Relaxed structures from a DFT study of one HF molecule in organosilicate glass (SiCOH) with one methyl group to three Si (modelled as Si30C10O55H30)

They can include metastable forms, forms that only their symmetry keeps from distorting, and reference structures, such as a clean host or a free molecule. Many lattices were held, and may come from another functional. Learned potentials proposed many of the starting structures, and made any amorphous part.

A cell of the film with one added HF (10 C, 1 F, 31 H, 55 O and 30 Si atoms), relaxed in r2SCAN+rVV10:
127
Lattice="12.0529 -0.1665 0.149 -0.1665 11.8521 0.194 0.1479 0.1981 12.4905" pbc="T T T"
O 10.38 0.093 0.25
H 0.523 9.907 0.242
H 2.842 3.947 0.518
O 3.789 9.177 0.518
C 8.302 9.506 0.545
H 9.385 9.633 0.595
O 4.24 1.202 0.718
Si 2.648 1.527 0.766
Si 8.738 5.407 0.778
F 11.903 9.322 0.921
H 7.839 10.389 0.99
H 1.236 3.501 1.133
O 5.61 7.344 1.121
O 6.66 2.142 1.196
C 2.307 3.279 1.202
H 10.242 7.321 1.173
H 8.028 8.647 1.163
O 9.325 2.15 1.456
Si 10.122 0.766 1.693
Si 5.468 1.201 1.742
H 2.752 6.403 1.686
Si 4.381 8.235 1.717
O 1.908 0.497 1.811
O 7.975 4.359 1.769
C 9.72 6.577 1.782
Si 7.931 2.774 1.985
H 2.641 3.5 2.22
O 5.874 11.548 2.153
H 10.473 5.994 2.323
C 3.08 7.148 2.417
O 11.5 1.076 2.489
H 9.111 7.102 2.525
H 2.208 7.736 2.718
O 9.024 11.61 2.718
Si 0.746 0.466 2.945
O 4.981 9.172 2.907
H 11.75 7.781 3.127
O 4.921 1.74 3.183
H 3.455 6.615 3.297
Si 5.727 10.502 3.392
O 7.777 2.408 3.539
O 0.138 10.814 3.517
O 7.212 10.15 3.946
Si 8.604 10.961 4.133
C 11.738 7.912 4.211
O 1.269 1.208 4.28
H 0.671 7.81 4.454
Si 4.949 1.021 4.646
H 11.003 7.224 4.638
Si 11.361 9.648 4.649
O 9.755 9.948 4.598
O 4.88 11.264 4.563
O 8.576 0.335 4.994
Si 7.791 1.759 5.005
O 3.643 1.44 5.458
O 6.256 1.518 5.468
H 6.274 7.811 5.468
Si 2.035 1.493 5.684
H 1.753 3.94 5.659
O 8.537 2.817 5.944
H 6.874 6.21 5.934
H 5.138 6.559 6.001
C 6.134 6.983 6.169
O 11.812 9.946 6.177
C 1.499 3.12 6.338
H 0.413 3.121 6.482
O 1.716 0.339 6.778
H 11.962 6.67 7.038
H 1.965 3.313 7.309
Si 8.95 3.226 7.438
O 9.745 4.631 7.406
H 0.749 5.482 7.665
Si 11.319 10.086 7.699
C 0.042 6.299 7.832
Si 6.32 7.55 7.905
O 3.204 10.296 7.9
O 10.511 11.465 7.917
O 9.901 2.061 8.057
O 7.759 8.292 8.095
O 10.369 8.844 8.068
Si 1.915 11.22 8.196
O 8.116 0.086 8.271
O 7.605 3.343 8.326
O 5.16 8.625 8.273
H 3.678 4.581 8.368
Si 9.652 0.532 8.535
O 0.613 10.277 8.465
Si 10.492 5.482 8.594
H 0.482 6.996 8.552
O 5.451 11.232 8.845
O 6.21 6.285 8.928
Si 9.147 8.21 8.915
Si 4.47 9.946 8.859
H 3.116 6.114 9.054
O 9.512 6.655 9.148
O 2.425 0.227 9.346
C 3.605 5.164 9.293
Si 6.75 11.848 9.572
O 10.692 4.457 9.829
Si 7.182 3.003 9.856
O 6.636 1.485 9.95
H 2.966 4.611 9.989
Si 5.294 5.429 9.965
O 9.839 0.449 10.144
O 6.006 4.003 10.278
O 9.017 9.029 10.301
O 3.96 9.669 10.368
H 1.484 7.858 10.549
O 0.215 0.349 10.678
Si 1.801 0.209 10.834
O 8.497 3.194 10.788
O 7.173 10.896 10.795
Si 9.999 3.737 11.09
Si 10.897 0.872 11.284
O 6.644 8.4 11.251
Si 7.836 9.517 11.324
O 10.976 2.482 11.415
O 5.232 6.217 11.398
H 2.719 6.958 11.455
C 2.061 7.832 11.479
O 2.317 1.433 11.731
Si 3.035 9.381 11.658
O 1.959 10.64 11.776
Si 6.347 7.103 12.169
O 9.915 4.787 12.307
H 1.351 7.715 12.305
O 7.734 6.299 12.358

A cell of the film with one added HF (10 C, 1 F, 31 H, 55 O and 30 Si atoms), relaxed in r2SCAN+rVV10:
127
Lattice="12.0529 -0.1665 0.149 -0.1665 11.8521 0.194 0.1479 0.1981 12.4905" pbc="T T T"
O 10.419 0.084 0.26
H 2.935 3.99 0.519
O 3.807 9.133 0.529
C 8.363 9.474 0.521
H 9.439 9.655 0.553
O 4.219 1.181 0.688
Si 2.641 1.577 0.739
Si 8.742 5.392 0.778
H 7.872 10.322 1.002
H 1.319 3.604 1.148
O 5.677 7.355 1.124
H 8.145 8.585 1.117
O 6.641 2.108 1.184
C 2.38 3.336 1.202
H 10.26 7.267 1.227
O 9.298 2.145 1.415
Si 10.11 0.778 1.686
Si 5.443 1.168 1.717
O 7.932 4.341 1.725
H 2.812 6.342 1.653
Si 4.413 8.199 1.719
O 1.875 0.571 1.788
C 9.721 6.527 1.825
Si 7.906 2.761 1.963
O 5.842 11.513 2.134
H 2.735 3.531 2.219
H 10.452 5.929 2.379
C 3.154 7.055 2.408
O 11.464 1.118 2.508
H 9.108 7.047 2.566
O 9.006 11.616 2.698
H 2.284 7.607 2.776
Si 0.725 0.504 2.928
O 4.976 9.139 2.927
H 11.833 7.798 3.107
O 4.905 1.716 3.158
H 3.576 6.486 3.243
Si 5.713 10.481 3.388
O 7.782 2.41 3.525
O 0.117 10.834 3.451
O 7.206 10.151 3.935
Si 8.598 10.96 4.115
C 11.793 7.943 4.189
O 1.248 1.204 4.282
H 0.729 7.876 4.451
Si 4.935 1.008 4.624
H 11.067 7.235 4.598
Si 11.368 9.668 4.616
O 9.758 9.95 4.564
O 4.867 11.249 4.557
O 8.575 0.333 4.98
Si 7.78 1.751 4.986
F 9.413 5.876 5.142
O 3.635 1.443 5.435
O 6.245 1.508 5.441
H 6.23 7.783 5.452
Si 2.03 1.488 5.678
H 1.738 3.934 5.659
H 9.523 5.37 5.945
H 6.896 6.211 5.898
O 8.508 2.8 5.956
H 5.145 6.494 6.003
O 11.811 9.99 6.143
C 6.129 6.949 6.155
C 1.497 3.112 6.34
H 0.412 3.107 6.498
O 1.728 0.328 6.764
H 11.938 6.607 7.004
H 1.975 3.304 7.306
O 9.714 4.613 7.38
Si 8.918 3.184 7.454
H 0.725 5.425 7.648
Si 11.32 10.093 7.67
C 0.026 6.25 7.807
Si 6.318 7.536 7.882
O 3.197 10.287 7.927
O 10.486 11.455 7.908
O 10.38 8.834 8.019
O 9.892 2.048 8.072
O 7.757 8.288 8.062
O 5.16 8.614 8.239
Si 1.916 11.229 8.202
O 8.098 0.09 8.294
O 7.597 3.336 8.358
H 3.639 4.666 8.373
O 0.604 10.287 8.448
H 0.477 6.958 8.509
Si 9.642 0.513 8.55
Si 10.475 5.47 8.592
O 6.22 6.284 8.928
Si 9.149 8.217 8.869
Si 4.458 9.905 8.88
O 5.44 11.195 8.9
H 3.114 6.181 9.125
O 9.508 6.658 9.114
O 2.419 0.266 9.329
C 3.594 5.216 9.319
Si 6.736 11.838 9.602
O 10.626 4.423 9.805
Si 7.156 2.994 9.887
O 6.603 1.478 9.966
H 2.963 4.646 10.01
Si 5.294 5.447 9.974
O 9.852 0.427 10.154
O 5.984 4.006 10.286
O 9.033 9.045 10.253
O 3.952 9.556 10.372
O 0.236 0.342 10.673
H 1.293 8.021 10.665
Si 1.83 0.254 10.839
O 8.468 3.172 10.825
O 7.201 10.91 10.827
Si 9.976 3.713 11.1
O 6.675 8.404 11.235
Si 10.922 0.857 11.284
Si 7.869 9.515 11.307
O 10.971 2.471 11.405
O 5.255 6.23 11.409
H 2.499 7.015 11.498
C 1.921 7.943 11.56
O 2.28 1.537 11.703
Si 3.02 9.415 11.691
O 2.102 10.758 11.801
Si 6.383 7.113 12.163
O 9.926 4.777 12.305
O 7.776 6.314 12.334
H 1.255 7.873 12.427

A cell of the film with one added HF (10 C, 1 F, 31 H, 55 O and 30 Si atoms), relaxed in r2SCAN+rVV10:
127
Lattice="12.0529 -0.1665 0.149 -0.1665 11.8521 0.194 0.1479 0.1981 12.4905" pbc="T T T"
O 10.416 0.075 0.258
O 3.801 9.128 0.498
C 8.34 9.483 0.535
H 2.868 3.971 0.554
H 9.419 9.635 0.581
O 4.215 1.196 0.701
Si 2.624 1.549 0.75
Si 8.746 5.392 0.786
H 7.867 10.355 0.992
O 5.64 7.328 1.121
H 8.086 8.613 1.145
O 6.628 2.169 1.19
C 2.324 3.299 1.227
H 1.258 3.542 1.167
H 10.252 7.297 1.168
O 9.29 2.126 1.422
Si 10.123 0.769 1.686
Si 5.445 1.208 1.718
H 2.678 6.443 1.722
Si 4.393 8.205 1.701
O 1.884 0.515 1.79
O 7.984 4.353 1.788
C 9.735 6.562 1.79
Si 7.916 2.765 1.98
O 5.877 11.564 2.135
H 2.666 3.494 2.248
H 10.491 5.979 2.327
O 11.487 1.124 2.486
C 3.119 7.126 2.455
H 9.136 7.095 2.534
O 9.041 11.599 2.716
Si 0.719 0.464 2.918
H 2.323 7.738 2.889
O 5.004 9.163 2.875
O 4.904 1.726 3.171
H 11.817 7.721 3.194
H 3.558 6.525 3.258
Si 5.737 10.495 3.347
O 0.041 10.815 3.419
O 7.774 2.375 3.531
O 7.203 10.177 3.947
Si 8.619 10.95 4.13
O 1.248 1.157 4.274
C 11.791 7.915 4.268
H 0.73 7.875 4.532
O 4.824 11.224 4.521
Si 4.933 1.002 4.624
Si 11.358 9.656 4.635
O 9.734 9.891 4.575
H 11.072 7.225 4.722
F 2.533 9.939 4.832
H 3.395 10.338 4.818
O 8.614 0.322 4.997
Si 7.798 1.728 5
O 3.631 1.395 5.443
O 6.26 1.44 5.438
H 6.331 7.782 5.442
H 1.783 3.928 5.559
Si 2.017 1.476 5.665
H 6.883 6.173 5.938
O 8.504 2.801 5.951
H 5.155 6.566 5.971
O 11.78 10.033 6.148
C 6.158 6.966 6.151
C 1.515 3.134 6.263
H 0.429 3.161 6.409
O 1.696 0.367 6.793
H 11.973 6.645 7.037
H 1.987 3.347 7.227
Si 8.929 3.215 7.444
O 9.723 4.62 7.409
H 0.74 5.437 7.65
Si 11.322 10.103 7.684
C 0.045 6.263 7.825
Si 6.33 7.555 7.883
O 3.214 10.325 7.897
O 10.495 11.462 7.947
O 10.387 8.84 8.034
O 9.883 2.055 8.065
O 7.774 8.289 8.074
O 5.179 8.65 8.213
Si 1.916 11.237 8.195
O 8.097 0.085 8.297
O 7.586 3.33 8.332
H 3.648 4.649 8.352
O 0.62 10.278 8.443
H 0.498 6.946 8.55
Si 9.636 0.529 8.558
Si 10.488 5.47 8.59
O 6.205 6.302 8.92
Si 9.165 8.214 8.888
Si 4.46 9.928 8.863
O 5.434 11.222 8.908
H 3.106 6.161 9.096
O 9.528 6.662 9.139
O 2.421 0.259 9.333
C 3.593 5.201 9.296
Si 6.74 11.847 9.61
O 10.679 4.452 9.833
Si 7.169 3.006 9.868
O 6.627 1.486 9.982
H 2.962 4.628 9.983
Si 5.289 5.445 9.958
O 9.829 0.451 10.166
O 5.993 4.014 10.271
O 9.035 9.045 10.272
O 3.937 9.553 10.343
H 1.304 7.979 10.636
O 0.222 0.345 10.659
Si 1.815 0.237 10.834
O 8.486 3.204 10.797
O 7.186 10.9 10.83
Si 9.995 3.728 11.096
O 6.678 8.388 11.246
Si 10.914 0.864 11.285
Si 7.861 9.511 11.314
O 10.972 2.475 11.422
O 5.24 6.223 11.395
H 2.513 6.991 11.483
C 1.927 7.913 11.535
O 2.275 1.506 11.714
Si 3.006 9.399 11.662
O 2.071 10.727 11.781
Si 6.366 7.094 12.164
O 9.925 4.772 12.322
O 7.749 6.282 12.358
H 1.255 7.846 12.398

A cell of the film with one added HF (10 C, 1 F, 31 H, 55 O and 30 Si atoms), relaxed in r2SCAN+rVV10:
127
Lattice="12.0529 -0.1665 0.149 -0.1665 11.8521 0.194 0.1479 0.1981 12.4905" pbc="T T T"
O 10.452 0.079 0.286
H 2.888 3.999 0.539
O 3.782 9.151 0.538
C 8.319 9.491 0.564
H 9.396 9.659 0.607
O 4.209 1.207 0.719
Si 2.625 1.589 0.761
Si 8.704 5.389 0.799
H 7.832 10.351 1.026
O 5.614 7.336 1.134
O 6.645 2.115 1.196
C 2.343 3.342 1.226
H 1.281 3.601 1.153
H 10.223 7.279 1.19
H 8.079 8.613 1.169
O 9.3 2.135 1.423
Si 10.119 0.774 1.707
Si 5.44 1.183 1.736
H 2.729 6.394 1.683
Si 4.373 8.213 1.73
O 1.869 0.565 1.807
O 7.942 4.338 1.784
C 9.697 6.548 1.81
Si 7.912 2.75 1.985
O 5.836 11.525 2.146
H 2.688 3.54 2.245
H 10.446 5.96 2.351
C 3.091 7.104 2.433
O 11.461 1.112 2.548
H 9.095 7.085 2.549
O 9.009 11.611 2.713
H 2.237 7.685 2.793
O 4.963 9.15 2.93
Si 0.73 0.499 2.954
O 4.925 1.731 3.186
H 11.762 7.744 3.181
H 3.496 6.532 3.274
Si 5.708 10.488 3.394
O 7.797 2.382 3.541
O 0.12 10.826 3.486
O 7.203 10.139 3.93
Si 8.593 10.949 4.124
O 1.262 1.203 4.303
C 11.759 7.928 4.257
H 0.696 7.844 4.502
O 9.749 9.932 4.572
O 4.886 11.26 4.576
Si 4.956 1.019 4.65
H 11.03 7.25 4.713
Si 11.36 9.672 4.652
O 8.573 0.309 5.001
Si 7.803 1.74 5.011
O 3.652 1.449 5.458
O 6.265 1.519 5.471
H 6.31 7.789 5.465
Si 2.046 1.492 5.696
H 1.78 3.939 5.69
O 8.573 2.787 5.95
H 6.904 6.192 5.954
H 5.17 6.548 6.015
C 6.167 6.97 6.178
O 11.79 10 6.178
C 1.516 3.116 6.361
H 0.429 3.125 6.501
O 1.739 0.328 6.776
H 11.954 6.661 7.054
H 1.982 3.298 7.335
Si 8.914 3.195 7.464
O 9.705 4.604 7.49
H 0.729 5.442 7.641
Si 11.324 10.108 7.714
C 0.04 6.269 7.836
Si 6.355 7.561 7.907
O 3.202 10.284 7.938
O 10.485 11.467 7.948
O 9.857 2.053 8.133
O 7.799 8.303 8.079
O 10.403 8.842 8.085
H 3.755 4.735 8.233
Si 1.93 11.237 8.219
O 8.089 0.068 8.322
O 7.526 3.299 8.282
O 5.194 8.638 8.258
O 0.616 10.303 8.475
Si 9.624 0.512 8.588
Si 10.49 5.486 8.623
H 0.51 6.942 8.56
Si 9.168 8.223 8.926
Si 4.46 9.912 8.899
O 5.421 11.217 8.927
H 3.182 6.235 8.985
O 6.28 6.313 8.953
C 3.644 5.263 9.187
O 9.533 6.667 9.185
O 2.435 0.28 9.341
Si 6.725 11.843 9.629
Si 7.133 3.01 9.832
H 2.962 4.692 9.822
O 10.762 4.49 9.899
Si 5.297 5.468 9.943
O 6.617 1.489 9.991
O 9.829 0.405 10.194
O 5.972 4.02 10.258
O 9.02 9.05 10.306
H 0.252 4.799 10.443
O 3.946 9.553 10.383
O 0.233 0.37 10.655
O 8.48 3.246 10.713
H 1.268 8.038 10.67
Si 1.827 0.265 10.845
O 7.171 10.91 10.858
F 1.038 4.893 10.967
Si 9.968 3.727 11.109
Si 10.916 0.851 11.3
O 6.658 8.4 11.266
Si 7.841 9.519 11.344
O 10.928 2.465 11.415
O 5.221 6.231 11.389
H 2.463 7.01 11.472
C 1.904 7.946 11.558
O 2.273 1.533 11.727
Si 2.997 9.415 11.695
O 2.078 10.757 11.795
Si 6.335 7.102 12.175
O 9.879 4.766 12.329
O 7.718 6.288 12.369
H 1.24 7.86 12.425

A cell of the film with one added HF (10 C, 1 F, 31 H, 55 O and 30 Si atoms), relaxed in r2SCAN+rVV10:
127
Lattice="12.0529 -0.1665 0.149 -0.1665 11.8521 0.194 0.1479 0.1981 12.4905" pbc="T T T"
O 10.397 0.079 0.23
H 11.315 4.97 0.336
F 0.133 5.378 0.495
O 3.825 9.145 0.521
C 8.342 9.483 0.494
H 9.423 9.625 0.539
H 3.121 3.936 0.606
O 4.25 1.067 0.656
Si 2.692 1.544 0.747
Si 8.665 5.372 0.76
H 7.875 10.353 0.959
O 5.666 7.325 1.078
H 8.08 8.611 1.097
O 6.677 2.003 1.15
C 2.544 3.291 1.279
H 1.508 3.643 1.262
H 10.147 7.262 1.308
O 9.329 2.141 1.432
H 2.731 6.377 1.587
Si 10.12 0.752 1.671
Si 5.472 1.07 1.685
O 7.869 4.284 1.661
Si 4.409 8.174 1.692
O 1.903 0.532 1.777
Si 7.902 2.706 1.941
C 9.57 6.518 1.863
O 5.875 11.423 2.118
H 2.942 3.42 2.291
C 3.123 7.049 2.357
O 11.483 1.057 2.486
H 10.27 5.936 2.471
H 8.886 7.038 2.541
O 9.007 11.591 2.679
H 2.283 7.625 2.756
Si 0.748 0.452 2.906
O 5.005 9.066 2.925
O 4.939 1.637 3.121
H 3.531 6.436 3.168
H 11.747 7.683 3.172
Si 5.742 10.41 3.385
O 0.152 10.773 3.425
O 7.773 2.402 3.51
O 7.239 10.096 3.936
Si 8.613 10.941 4.103
C 11.755 7.892 4.244
O 1.246 1.153 4.269
H 0.694 7.801 4.482
O 4.903 11.19 4.55
Si 4.959 0.951 4.599
Si 11.39 9.648 4.617
O 9.784 9.945 4.558
H 11.024 7.233 4.724
O 8.583 0.32 4.955
Si 7.787 1.739 4.974
O 3.647 1.386 5.389
O 6.253 1.479 5.423
H 6.294 7.817 5.416
H 1.831 3.929 5.549
Si 2.046 1.477 5.644
O 8.521 2.794 5.93
H 6.867 6.212 5.902
H 5.137 6.588 5.954
C 6.137 6.998 6.125
O 11.844 9.995 6.134
C 1.553 3.135 6.249
H 0.467 3.171 6.391
O 1.728 0.364 6.774
H 12.013 6.675 7.064
H 2.023 3.341 7.216
Si 8.949 3.223 7.416
O 9.749 4.627 7.375
H 0.75 5.438 7.657
Si 11.337 10.114 7.657
C 0.063 6.268 7.841
Si 6.327 7.575 7.857
O 3.199 10.315 7.923
O 10.499 11.476 7.871
O 9.905 2.07 8.05
O 7.773 8.311 8.034
O 10.392 8.856 7.998
O 5.175 8.656 8.225
Si 1.921 11.26 8.206
O 8.115 0.105 8.261
O 7.616 3.355 8.318
H 3.644 4.698 8.277
O 0.61 10.316 8.45
Si 9.657 0.537 8.515
Si 10.489 5.484 8.565
H 0.51 6.926 8.592
Si 9.164 8.232 8.848
O 6.22 6.309 8.882
Si 4.473 9.949 8.864
O 5.45 11.243 8.854
H 3.112 6.208 9.033
O 9.522 6.677 9.092
C 3.586 5.241 9.227
O 2.43 0.295 9.332
Si 6.752 11.864 9.567
Si 7.158 3.027 9.839
O 10.648 4.474 9.823
O 6.638 1.502 9.945
H 2.944 4.67 9.906
Si 5.277 5.463 9.905
O 9.866 0.44 10.121
O 5.965 4.022 10.219
O 9.038 9.058 10.233
O 3.996 9.625 10.37
H 1.343 8.089 10.585
O 0.25 0.377 10.675
Si 1.846 0.283 10.844
O 8.448 3.249 10.813
O 7.195 10.916 10.787
Si 9.97 3.732 11.072
O 6.679 8.402 11.198
Si 10.919 0.868 11.265
O 5.225 6.243 11.341
Si 7.863 9.524 11.274
O 10.942 2.483 11.399
H 2.526 7.05 11.406
C 1.955 7.98 11.489
O 2.295 1.563 11.714
Si 3.044 9.446 11.674
O 2.121 10.786 11.8
Si 6.358 7.106 12.105
O 9.943 4.788 12.325
O 7.741 6.272 12.264
H 1.272 7.869 12.336

A cell of the film with one added HF (10 C, 1 F, 31 H, 55 O and 30 Si atoms), relaxed in r2SCAN+rVV10:
127
Lattice="11.9381 -0.1924 -0.2767 -0.1928 12.2302 -0.2485 -0.2786 -0.251 11.684" pbc="T T T"
Si 3.588 7.655 -0.185
C 9.138 9.709 -0.242
O 3.065 9.185 -0.056
O 5.827 3.095 0.031
O 1.305 11.104 0.019
O 3.378 4.139 0.077
O 0.795 4.571 0.07
H 0.106 1.533 0.244
O 2.426 6.607 0.206
Si 7.446 10.212 0.243
Si 4.263 2.804 0.334
H 9.797 9.772 0.627
Si 2.207 5.07 0.707
O 10.358 5.086 0.678
O 7.761 4.7 0.81
O 4.864 7.387 0.752
O 7.44 11.634 1.057
C 0.607 1.42 1.209
H 1.503 2.045 1.197
O 6.828 9.101 1.262
Si 0.862 11.914 1.343
H 11.659 7.731 1.542
H 9.484 2.19 1.633
Si 9.142 4.634 1.662
O 11.553 10.902 1.728
O 4.151 2.47 1.94
Si 5.806 8.024 1.88
H -0.052 1.813 1.988
H 1.377 8.441 2.189
C 9.456 2.978 2.394
O 6.491 1.43 2.548
C 2.173 4.985 2.545
O 2.056 11.897 2.475
Si 6.871 -0.128 2.642
O 6.633 6.829 2.553
C 0.363 8.355 2.596
O 5.292 11.275 2.611
H 10.409 2.971 2.933
H 2.018 3.958 2.89
H 1.367 5.609 2.945
O 9.001 5.729 2.867
Si 11.66 9.782 2.908
H 3.119 5.343 2.967
O 4.864 8.706 3.011
Si 5.255 2.313 3.101
H 8.667 2.716 3.106
H 0.405 7.656 3.439
O 5.879 3.745 3.537
O 10.155 9.624 3.473
Si 7.795 6.509 3.614
Si 4.851 10.157 3.708
O 7.609 11.859 3.703
Si 2.091 11.417 4.03
O 8.358 7.863 4.265
O 3.38 10.465 4.266
O 0.727 10.598 4.331
O 4.605 1.647 4.426
Si 9.394 8.997 4.738
O 7.149 5.637 4.816
O 5.95 10.198 4.91
Si 6.273 4.303 5.004
Si 7.303 11.091 5.097
O 2.422 0.463 5.278
H 10.153 5.21 5.338
O 8.56 10.164 5.473
Si 3.729 1.292 5.742
O 10.485 8.375 5.741
O 7.193 3.183 5.778
O 4.892 4.615 5.806
C 10.122 5.578 6.369
O 0.716 7.104 6.44
O 7.251 -0.091 6.545
O 3.298 2.642 6.525
H 9.073 5.731 6.647
Si 11.075 7.128 6.567
O 4.622 0.368 6.726
O 2.412 5.086 6.807
Si 3.741 4.158 6.864
H 10.525 4.79 7.016
H 7.373 9.014 7.288
Si 7.393 3.054 7.39
Si 1.889 6.506 7.39
Si 6.037 0.384 7.512
O 3.171 7.5 7.459
O 6.361 1.916 7.937
O 6.99 4.522 7.938
O 8.872 2.729 7.962
O 11.039 7.633 8.147
H 8.464 10.035 8.242
O 5.599 6.684 8.289
H 10.801 9.273 8.35
C 7.6 9.369 8.297
O 4.388 4.319 8.352
H 2.195 9.69 8.351
F 10.736 10.211 8.518
O 5.776 11.641 8.544
Si 4.342 7.676 8.57
O 4.818 9.202 8.591
Si 5.746 5.139 8.756
O 1.21 6.38 8.877
H 7.883 8.489 8.884
H 1.209 11.06 8.859
Si 6.096 10.115 9.036
C 2.049 10.42 9.151
H 2.949 11.035 9.206
H 10.448 0.41 9.43
H 8.709 0.134 9.495
Si 9.152 2.512 9.578
Si 0.025 7.212 9.642
C 9.522 0.747 9.903
H 3.677 1.4 9.916
O 3.739 7.169 9.97
O 10.35 3.501 10.053
O 6.076 4.995 10.326
O 11.076 6.027 10.26
O 7.794 2.948 10.366
O 0.5 8.473 10.514
O 6.162 10.131 10.658
H 9.294 10.085 10.656
Si 1.596 9.671 10.765
H 9.581 0.541 10.977
H 2.404 0.901 11.037
C 3.465 1.149 10.962
Si 10.984 4.611 11.043
H 8.863 8.421 11.087
H 4.05 0.257 11.215
Si 6.73 3.807 11.228

A cell of the film with one added HF (10 C, 1 F, 31 H, 55 O and 30 Si atoms), relaxed in r2SCAN+rVV10:
127
Lattice="11.9381 -0.1924 -0.2767 -0.1928 12.2302 -0.2485 -0.2786 -0.251 11.684" pbc="T T T"
Si 3.604 7.661 -0.187
C 9.147 9.724 -0.249
O 3.065 9.186 -0.046
O 1.3 11.106 0.007
O 5.86 3.108 0.102
O 3.401 4.139 0.094
O 0.824 4.586 0.054
O 2.45 6.611 0.223
Si 7.45 10.21 0.235
H 0.079 1.524 0.266
Si 4.29 2.807 0.356
H 9.792 9.721 0.632
Si 2.232 5.074 0.717
O 10.39 5.094 0.702
O 4.892 7.397 0.731
O 7.778 4.763 0.795
O 7.428 11.641 1.035
C 0.604 1.41 1.218
H 1.503 2.029 1.181
O 6.85 9.105 1.269
Si 0.863 11.902 1.345
H 9.46 2.211 1.615
H 11.698 7.696 1.581
Si 9.144 4.661 1.664
O 11.56 10.878 1.724
Si 5.821 8.026 1.873
H -0.033 1.807 2.013
O 4.143 2.453 1.956
H 1.407 8.438 2.22
C 9.436 2.995 2.381
O 2.059 11.886 2.474
Si 6.868 -0.131 2.629
O 6.493 1.429 2.551
C 2.166 4.976 2.553
O 6.635 6.83 2.559
C 0.393 8.343 2.627
O 5.287 11.274 2.601
H 10.39 2.978 2.92
H 2.019 3.944 2.886
H 1.347 5.585 2.945
O 9.008 5.746 2.877
Si 11.667 9.768 2.915
H 3.101 5.34 2.995
O 4.862 8.706 2.993
Si 5.256 2.305 3.11
H 8.646 2.733 3.091
O 5.875 3.739 3.541
H 0.445 7.66 3.483
O 10.157 9.604 3.465
Si 7.792 6.513 3.625
Si 4.852 10.153 3.697
O 7.614 11.848 3.683
Si 2.094 11.411 4.031
O 8.344 7.868 4.284
O 3.381 10.456 4.262
O 0.725 10.602 4.336
O 4.617 1.633 4.438
Si 9.397 8.993 4.741
O 7.142 5.632 4.817
O 5.956 10.191 4.895
Si 6.265 4.3 5.009
Si 7.306 11.089 5.08
O 2.426 0.455 5.28
H 10.106 5.255 5.272
O 8.572 10.177 5.464
Si 3.732 1.286 5.749
O 10.49 8.383 5.743
O 7.186 3.179 5.783
O 4.878 4.612 5.8
C 10.094 5.581 6.318
O 7.247 -0.09 6.524
O 3.289 2.638 6.522
O 0.697 7.094 6.455
H 9.053 5.719 6.628
Si 11.05 7.123 6.578
O 4.619 0.364 6.742
O 2.395 5.081 6.803
Si 3.727 4.157 6.86
H 10.513 4.769 6.923
H 7.404 9.028 7.265
Si 7.385 3.055 7.396
Si 1.876 6.501 7.394
Si 6.044 0.375 7.51
O 3.157 7.499 7.453
O 6.375 1.899 7.947
O 6.961 4.51 7.945
O 8.869 2.746 7.973
O 10.999 7.562 8.156
O 4.367 4.319 8.348
O 5.583 6.677 8.279
C 7.62 9.348 8.288
H 8.492 10.006 8.258
H 2.206 9.662 8.356
O 5.802 11.626 8.537
Si 4.337 7.676 8.556
O 4.826 9.199 8.566
Si 5.727 5.138 8.761
H 7.884 8.444 8.847
H 1.175 11.01 8.836
O 1.221 6.375 8.897
Si 6.113 10.094 9.022
C 2.03 10.395 9.146
H 2.906 11.046 9.196
H 8.678 0.162 9.507
H 10.426 0.441 9.454
Si 9.135 2.54 9.59
Si 0.022 7.219 9.622
F 8.49 6.331 9.776
C 9.491 0.768 9.92
H 3.716 1.431 9.918
H 9.437 6.318 9.875
O 3.729 7.19 9.962
O 10.357 3.499 10.075
O 5.998 4.977 10.337
O 11.049 6.03 10.262
O 7.786 2.981 10.377
O 0.49 8.465 10.522
O 6.169 10.106 10.645
H 9.316 10.151 10.703
Si 1.594 9.658 10.773
H 9.542 0.563 10.994
H 2.45 0.907 11.036
C 3.509 1.163 10.96
H 8.854 8.466 11.007
Si 11.002 4.599 11.065
H 4.1 0.271 11.199
Si 6.725 3.843 11.241
